Relaxed crystal structures

Tm2ZnGa3 (P3m1), relaxed in r2SCAN:
{"group": "P3m1", "cell": {"a": 4.347, "c": 7.017}, "sites": [["Tm", "1a", 0, 0, 0], ["Tm", "1a", 0, 0, 0.4903], ["Zn", "1b", "1/3", "2/3", 0.2175], ["Ga", "1b", "1/3", "2/3", 0.7776], ["Ga", "1c", "2/3", "1/3", 0.2625], ["Ga", "1c", "2/3", "1/3", 0.7202]]}

TmAgZn (Pnma), relaxed in r2SCAN:
{"group": "Pnma", "cell": {"a": 6.785, "b": 4.53, "c": 7.775}, "sites": [["Tm", "4c", 0.0035, 0.25, 0.7161], ["Ag", "4c", 0.2832, 0.25, 0.4138], ["Zn", "4c", 0.2069, 0.25, 0.0825]]}

TmAg2Zn (Fm-3m), relaxed in r2SCAN:
{"group": "Fm-3m", "cell": {"a": 6.704}, "sites": [["Tm", "4a", 0, 0, 0], ["Zn", "4b", 0.5, 0.5, 0.5], ["Ag", "8c", 0.25, 0.25, 0.25]]}

Tm2Ag4Zn3 (Fmmm), relaxed in r2SCAN:
{"group": "Fmmm", "cell": {"a": 5.164, "b": 9.129, "c": 13.756}, "sites": [["Tm", "8i", 0, 0, 0.1297], ["Ag", "16m", 0, 0.3397, 0.1717], ["Zn", "4b", 0, 0, 0.5], ["Zn", "8e", 0.25, 0.25, 0]]}

Tm2Ag4Zn3 (C2/m), relaxed in r2SCAN:
{"group": "C2/m", "cell": {"a": 5.21, "b": 9.081, "c": 7.142, "beta": 106.24}, "sites": [["Tm", "4i", 0.3989, 0, 0.7402], ["Ag", "8j", 0.1301, 0.1611, 0.3441], ["Zn", "2a", 0, 0, 0], ["Zn", "4e", 0.25, 0.25, 0]]}

Tm2Cd4Zn3 (C2/m), relaxed in r2SCAN:
{"group": "C2/m", "cell": {"a": 5.342, "b": 9.16, "c": 7.475, "beta": 104.36}, "sites": [["Tm", "4i", 0.4179, 0, 0.768], ["Cd", "8j", 0.1253, 0.1615, 0.3437], ["Zn", "2a", 0, 0, 0], ["Zn", "4e", 0.25, 0.25, 0]]}

Tm2Cd5Zn2 (C2/m), relaxed in r2SCAN:
{"group": "C2/m", "cell": {"a": 5.427, "b": 9.318, "c": 7.565, "beta": 104.15}, "sites": [["Tm", "4i", 0.4176, 0, 0.7631], ["Cd", "8j", 0.1262, 0.1628, 0.3478], ["Cd", "2a", 0, 0, 0], ["Zn", "4e", 0.25, 0.25, 0]]}

Tm2Cd6Zn (C2/m), relaxed in r2SCAN:
{"group": "C2/m", "cell": {"a": 5.64, "b": 9.448, "c": 7.473, "beta": 104.75}, "sites": [["Tm", "4i", 0.4175, 0, 0.7534], ["Cd", "8j", 0.129, 0.1571, 0.3515], ["Zn", "2a", 0, 0, 0], ["Cd", "4e", 0.25, 0.25, 0]]}

Tm2Hg4Cd2Zn (C2/m), relaxed in r2SCAN:
{"group": "C2/m", "cell": {"a": 5.581, "b": 9.405, "c": 7.68, "beta": 105.46}, "sites": [["Tm", "4i", 0.407, 0, 0.7494], ["Hg", "8j", 0.1428, 0.1569, 0.3504], ["Zn", "2a", 0, 0, 0], ["Cd", "4e", 0.25, 0.25, 0]]}

TmHg2Zn (Fm-3m), relaxed in PBEsol:
{"group": "Fm-3m", "cell": {"a": 6.856}, "sites": [["Tm", "4a", 0, 0, 0], ["Zn", "4b", 0.5, 0.5, 0.5], ["Hg", "8c", 0.25, 0.25, 0.25]]}

TmHg2Zn (Fm-3m), relaxed in r2SCAN:
{"group": "Fm-3m", "cell": {"a": 6.917}, "sites": [["Tm", "4a", 0, 0, 0], ["Zn", "4b", 0.5, 0.5, 0.5], ["Hg", "8c", 0.25, 0.25, 0.25]]}

Tm2Cd6Zn (P-1), relaxed in r2SCAN:
{"group": "P-1", "cell": {"a": 5.581, "b": 5.471, "c": 7.502, "alpha": 96.59, "beta": 104.23, "gamma": 60.49}, "sites": [["Tm", "2i", 0.4161, 0.003, 0.7548], ["Cd", "2i", 0.9783, 0.3176, 0.3499], ["Cd", "2i", 0.2827, 0.6752, 0.3529], ["Cd", "1a", 0, 0, 0], ["Zn", "1c", 0, 0.5, 0], ["Cd", "1e", 0.5, 0.5, 0]]}
